Relaxed crystal structures

YCo9Si2 (I41/amd), relaxed in r2SCAN:
{"group": "I4_1/amd", "origin": 2, "cell": {"a": 9.529, "c": 6.457}, "sites": [["Y", "4a", 0, 0.75, 0.125], ["Co", "4b", 0, 0.25, 0.375], ["Co", "32i", 0.1217, 0.0419, 0.1904], ["Si", "8d", 0, 0, 0.5]]}
